Relaxed point defects in Sr3Sn5 (Cmcm)

Each is one defect in a periodic cell, named by the atoms that it adds and removes. Nearby atoms may have rearranged, and its site needn't be the most stable one. Unless it was free, the lattice is the bulk crystal's, which may come from another functional.

One interstitial N atom (NSn30Sr18), relaxed in r2SCAN with the lattice free:
49
Lattice="-10.771 0.0061 0.0278 0.028 0.0323 -10.9598 -5.3781 -13.0197 0.0522" pbc="T T T"
Sr -8.525 -12.948 -10.884
Sr -13.925 -8.663 -10.891
Sr -7.512 -8.651 -10.896
Sn -5.151 -5.913 -10.414
Sn -10.718 -10.254 -10.299
Sn -10.74 -1.498 -10.335
N -6.754 -4.934 -9.509
Sr -5.475 -3.139 -8.304
Sn -10.715 -12.62 -8.15
Sr -5.333 -11.653 -8.154
Sn -12.838 -10.504 -8.152
Sn -8.606 -10.471 -8.158
Sn -5.32 -8.229 -8.209
Sn -3.184 -6.126 -8.166
Sn -10.702 -3.899 -8.17
Sn -2.093 -1.804 -8.236
Sn -8.651 -1.707 -8.173
Sr -10.775 -7.359 -8.133
Sn -7.54 -6.214 -8.051
Sn -5.293 -5.961 -6.062
Sn -10.726 -10.284 -6.006
Sn -10.744 -1.565 -6.05
Sr -2.109 -4.319 -5.468
Sr -3.161 0.018 -5.497
Sr -12.897 -12.983 -5.398
Sr -13.948 -8.693 -5.4
Sr -7.517 -8.679 -5.42
Sr -8.611 -4.299 -5.381
Sn -5.335 -2.698 -4.917
Sn -5.357 -11.391 -4.826
Sn -10.72 -7.059 -4.803
Sr -5.309 -5.61 -2.774
Sn -3.144 -2.443 -2.807
Sn -14.003 -11.179 -2.655
Sn -7.481 -11.185 -2.679
Sr -10.736 -9.984 -2.665
Sn -5.366 -9.062 -2.688
Sn -12.831 -6.878 -2.664
Sn -8.6 -6.846 -2.683
Sn -10.749 -4.728 -2.686
Sn -7.426 -2.503 -2.744
Sr -10.703 -1.274 -2.716
Sn -5.325 -0.376 -2.747
Sn -5.242 -2.684 -0.685
Sn -5.354 -11.401 -0.528
Sn -10.725 -7.066 -0.513
Sr -8.589 -4.262 0.013
Sr -2.101 -4.291 -0.012
Sr -12.898 -13.008 0.055

One interstitial H atom (HSn40Sr24), relaxed in r2SCAN with the lattice free:
65
Lattice="10.7115 8.7106 0.0202 -10.7174 8.7178 -0.0717 0.0434 8.6816 10.9037" pbc="T T T"
Sr -2.146 4.327 -0.011
Sn -0.004 7.111 0.533
Sn -5.389 11.437 0.518
Sn -0.014 15.804 0.482
Sn 5.373 11.471 0.561
Sn -2.155 6.862 2.63
Sr -5.375 14.375 2.643
Sn -2.123 15.588 2.637
Sn 2.1 15.596 2.645
Sn -0.012 4.739 2.726
Sn 2.079 6.888 2.654
Sn -5.38 9.114 2.665
Sn 5.342 9.091 2.726
Sr -0.011 10.023 2.684
Sn -3.263 11.242 2.658
Sn 3.251 11.243 2.673
Sn 7.483 11.194 2.726
Sn -7.488 11.26 2.672
Sn -0.006 13.463 2.67
Sr 5.347 14.363 2.721
Sr -0.004 18.721 2.662
Sn -0.115 7.081 4.746
Sn -5.369 11.442 4.796
Sn 5.354 11.401 4.835
Sn -0.001 15.774 4.779
Sr 3.164 8.648 5.429
Sr -3.198 8.705 5.393
Sr -2.149 13.045 5.389
Sr 8.543 13.03 5.439
Sr 2.171 13.062 5.402
Sr -8.568 13.161 5.415
Sr -3.199 17.402 5.369
Sr 3.196 17.399 5.409
Sn 0.012 10.342 6.011
Sn -5.343 14.651 5.975
Sn 5.372 14.67 6.039
Sn 0.012 19.048 5.983
H -8.644 15.447 6.479
Sr 0.117 7.342 8.065
Sr -5.346 11.718 8.12
Sn 0.029 12.627 8.128
Sn -3.266 14.826 8.115
Sr 0.015 16.076 8.105
Sn -5.355 16.979 8.095
Sn 5.38 16.985 8.147
Sn -2.099 19.205 8.124
Sn 2.112 19.201 8.131
Sn -0.003 21.338 8.098
Sn -2.077 10.488 8.154
Sn 2.14 10.499 8.162
Sr 5.377 11.717 8.164
Sn -7.385 14.823 8.173
Sn 3.258 14.86 8.156
Sn 7.505 14.86 8.162
Sn 0.036 10.256 10.296
Sn -5.213 14.575 10.346
Sn 5.387 14.655 10.296
Sn 0.016 18.973 10.274
Sr -7.462 17.355 10.811
Sr -3.193 17.378 10.841
Sr -2.133 21.741 10.834
Sr 2.183 21.743 10.828
Sr 2.182 13.023 10.882
Sr 3.242 17.412 10.867
Sr 7.543 17.38 10.889

One interstitial O atom (OSn40Sr24), relaxed in r2SCAN with the lattice free:
65
Lattice="10.7614 8.6843 -0.0544 -10.7739 8.7001 0.1127 -0.078 -8.6552 10.9246" pbc="T T T"
Sn -0.019 7.077 0.624
Sn -5.434 11.357 0.647
Sn 5.35 11.426 0.582
Sn -0.259 15.791 0.784
Sr 5.335 5.65 2.631
Sr -0.034 1.339 2.722
Sn 3.253 2.538 2.713
Sn -0.016 4.775 2.748
Sn -5.451 9.084 2.736
Sn 5.337 9.111 2.693
Sr -0.023 10.017 2.746
Sn -3.285 11.161 2.746
Sn 3.217 11.269 2.693
Sn -3.294 2.54 2.763
Sr -5.421 5.672 2.765
Sn -2.144 6.888 2.778
Sn 2.086 6.91 2.758
Sn 8.506 6.868 2.767
Sn -0.094 13.462 2.758
Sn -8.742 6.912 2.866
Sn 5.386 2.79 4.816
Sn -0.043 -1.591 4.867
Sn -5.444 2.744 4.903
Sn -0.024 7.107 4.944
Sr 3.186 0.058 5.43
Sr 8.58 4.301 5.37
Sr -3.261 0.02 5.486
Sr -8.648 4.354 5.523
Sr -2.221 4.381 5.474
Sr 2.162 4.382 5.467
Sr -3.268 8.703 5.502
Sr 3.215 8.656 5.476
Sn 5.55 5.88 5.85
Sn -0.046 1.645 6.056
Sn -5.442 5.985 6.101
Sn -0.04 10.277 6.075
Sn 3.187 -2.496 8.127
Sn 5.324 -0.383 8.146
Sn 8.605 1.83 8.101
Sn 3.296 6.142 8.121
Sn -0.046 -4.713 8.18
Sn -3.338 -2.558 8.167
Sr -0.058 -1.281 8.213
Sn -5.424 -0.413 8.232
Sn -2.184 1.824 8.211
Sn 2.048 1.838 8.196
Sn -8.701 1.872 8.246
Sr -5.447 3.047 8.239
Sr 5.314 3.057 8.152
Sn -0.095 3.944 8.193
Sn -3.324 6.194 8.231
Sr 0.081 7.365 8.383
O 1.963 6.749 9.729
Sn 5.307 -2.685 10.238
Sn -0.069 -6.982 10.292
Sn -5.378 -2.733 10.325
Sn -0.065 1.693 10.349
Sr -2.227 -4.308 10.949
Sr 2.093 -4.282 10.911
Sr -7.757 -0.122 10.907
Sr 3.118 0.035 10.904
Sr 7.45 0.055 10.874
Sr 2.019 4.637 10.864
Sr -3.297 0.03 10.961
Sr -2.304 4.355 10.956

One interstitial B atom (BSn40Sr24), relaxed in r2SCAN with the lattice free:
65
Lattice="10.6868 8.7091 0 -10.7153 8.7447 0 0.0142 -8.7269 10.9353" pbc="T T T"
Sr -7.516 8.729 0.032
Sr 2.137 4.365 0.08
Sr 7.485 8.725 0.076
Sn 0.028 7.121 0.572
Sn 5.27 11.347 0.62
Sn -5.352 11.457 0.596
Sn -0.02 15.783 0.619
Sr 0.032 1.226 2.743
Sn 3.259 2.494 2.743
Sn -3.151 2.611 2.743
Sn -0.089 4.658 2.743
B -2.409 4.757 2.743
Sr -5.262 5.567 2.743
Sr 5.323 5.616 2.743
Sn 8.561 6.83 2.743
Sn -8.561 6.859 2.743
Sn -2.229 7.008 2.743
Sn 2.104 6.96 2.743
Sn -5.317 9.082 2.743
Sn 5.085 9.063 2.743
Sr -0.037 10.017 2.743
Sn -3.254 11.252 2.743
Sn 3.159 11.3 2.743
Sn -0.025 13.471 2.743
Sn 0.009 -1.671 4.868
Sn -5.417 2.638 4.867
Sn 5.364 2.712 4.891
Sn 0.028 7.121 4.915
Sr -3.202 0.016 5.411
Sr 2.137 4.365 5.407
Sr 3.199 -0.015 5.455
Sr -8.546 4.35 5.498
Sr 8.552 4.308 5.492
Sr -3.193 8.742 5.518
Sr -2.166 4.407 5.587
Sr 3.138 8.693 5.556
Sn 5.337 5.949 6.041
Sn 0.004 1.638 6.053
Sn -5.379 6.011 6.106
Sn 0.002 10.295 6.077
Sn -3.25 -2.526 8.148
Sn 0.041 -4.784 8.238
Sn 3.231 -2.555 8.224
Sr 0.002 -1.319 8.179
Sn -5.354 -0.413 8.224
Sn 5.347 -0.43 8.198
Sn -8.584 1.828 8.242
Sn -2.091 1.8 8.198
Sn 2.117 1.81 8.18
Sn 8.61 1.782 8.225
Sr 5.344 3.037 8.211
Sr -5.357 3.055 8.211
Sn 0.027 3.943 8.184
Sn 3.216 6.172 8.199
Sr -0.012 7.408 8.243
Sn -3.264 6.201 8.274
Sn -5.365 -2.716 10.316
Sn 0.017 1.568 10.346
Sn 0.018 -7.089 10.37
Sn 5.351 -2.778 10.381
Sr -2.151 -4.32 10.835
Sr -3.179 0.015 10.904
Sr 3.152 -0.034 10.866
Sr -2.149 4.326 10.93
Sr 2.155 4.332 10.924

One interstitial He atom (HeSn40Sr24), relaxed in r2SCAN with the lattice free:
65
Lattice="10.7054 8.7599 0.0533 -10.6959 8.7481 0.0491 -0.0026 -8.6894 10.8902" pbc="T T T"
Sr 2.142 4.409 0.036
Sr -7.495 8.773 0.054
Sr 3.222 8.761 0.069
Sr 2.191 13.129 0.081
Sn -0.011 7.152 0.641
Sn -5.346 11.522 0.661
Sn 5.453 11.487 0.669
Sn -0.002 15.846 0.696
He -1.941 0.922 1.361
Sr 0.031 1.387 2.748
Sr 5.34 5.745 2.747
Sr -5.368 5.766 2.738
Sn 5.479 9.219 2.737
Sn 3.261 2.601 2.757
Sn -0.009 4.819 2.752
Sn 8.567 6.889 2.783
Sn -8.61 6.958 2.774
Sn -2.102 6.959 2.795
Sn 2.085 6.97 2.787
Sn -5.334 9.2 2.789
Sr 0.017 10.112 2.77
Sn -3.231 11.331 2.796
Sn 3.307 11.313 2.797
Sn 0.003 13.555 2.788
Sn -3.328 2.777 2.935
Sn -0.032 -1.571 4.864
Sn 5.365 2.811 4.902
Sn 0.006 7.232 4.947
Sn -5.405 2.912 4.985
Sr 3.182 0.047 5.432
Sr -3.192 0.084 5.473
Sr -8.567 4.406 5.454
Sr 2.16 4.444 5.48
Sr 8.549 4.413 5.494
Sr -3.222 8.786 5.544
Sr 3.239 8.82 5.471
Sr -2.105 4.473 5.563
Sn -5.406 6.007 6.048
Sn 0.017 1.685 6.064
Sn 5.354 6.058 6.072
Sn 0.015 10.386 6.073
Sn 3.191 -2.495 8.142
Sn 0.013 -4.71 8.175
Sn -3.241 -2.485 8.16
Sr -0.009 -1.254 8.197
Sn -5.355 -0.352 8.202
Sn 5.26 -0.349 8.17
Sn -8.569 1.9 8.155
Sn -2.085 1.891 8.21
Sn 2.14 1.882 8.2
Sn 8.618 1.9 8.193
Sr 5.368 3.121 8.228
Sn 0.045 4.025 8.246
Sn -3.303 6.248 8.206
Sn 3.239 6.278 8.215
Sr -5.343 3.102 8.251
Sr -0.001 7.485 8.257
Sn 0.083 -7.022 10.222
Sn -5.351 -2.658 10.292
Sn 5.277 -2.727 10.301
Sn 0.032 1.698 10.343
Sr 7.421 -0.091 10.722
Sr -2.151 -4.274 10.899
Sr -3.198 0.085 10.936
Sr -2.153 4.432 10.927

One interstitial Co atom (CoSn40Sr24, net moment 0.6 μB), relaxed in r2SCAN with the lattice free:
65
Lattice="10.8143 8.752 0 -10.7529 8.675 0.0001 -0.0307 -8.7135 10.9498" pbc="T T T"
Sr -7.536 8.712 0.011
Sr -3.111 8.673 0.04
Sr -2.085 4.457 0.066
Sn 0.226 7.295 0.405
Sn -5.363 11.408 0.61
Sn 5.447 11.463 0.6
Sn 0.001 15.776 0.608
Sr -0.019 1.254 2.733
Sn -3.247 2.611 2.733
Sn 3.233 2.569 2.733
Sn 0.187 4.518 2.733
Sr -5.733 5.522 2.733
Sr 5.401 5.682 2.733
Sn -2.822 6.553 2.733
Sn -8.731 6.938 2.734
Co -0.491 6.889 2.733
Sn 2.164 6.852 2.733
Sn 8.613 6.911 2.733
Sn -5.29 9.033 2.733
Sn 5.466 9.15 2.733
Sr 0.033 10.059 2.733
Sn -3.246 11.235 2.733
Sn 3.28 11.198 2.733
Sn 0.036 13.5 2.733
Sn -0.06 -1.651 4.859
Sn -5.367 2.711 4.867
Sn 5.39 2.733 4.857
Sn 0.226 7.295 5.062
Sr -2.085 4.457 5.401
Sr -3.111 8.673 5.427
Sr -3.194 0.016 5.495
Sr 3.217 0.037 5.456
Sr -8.607 4.317 5.504
Sr 2.231 4.43 5.539
Sr 8.624 4.35 5.484
Sr 3.361 8.748 5.536
Sn -5.358 5.975 6.023
Sn 0.088 10.316 6.046
Sn 0.009 1.685 6.064
Sn 5.464 6.001 6.097
Sr 0.048 -1.289 8.141
Sn 5.438 -0.387 8.145
Sn -3.242 -2.549 8.232
Sn 3.309 -2.504 8.171
Sn -8.647 1.837 8.218
Sn -2.074 1.825 8.238
Sn 2.137 1.875 8.199
Sn 8.71 1.863 8.179
Sr -5.348 3.037 8.207
Sr 5.436 3.075 8.21
Sn 0 3.992 8.16
Sn -3.211 6.164 8.185
Sn 3.34 6.209 8.246
Sn -0.03 -4.722 8.257
Sn -5.345 -0.426 8.271
Sr 0.079 7.425 8.276
Sn 5.433 -2.712 10.32
Sn -0.022 -7.028 10.353
Sn -5.388 -2.739 10.393
Sn 0.057 1.602 10.37
Sr 2.2 -4.284 10.878
Sr 3.33 0.035 10.881
Sr 7.589 0.054 10.922
Sr -2.159 4.312 10.933
Sr 2.176 4.355 10.913
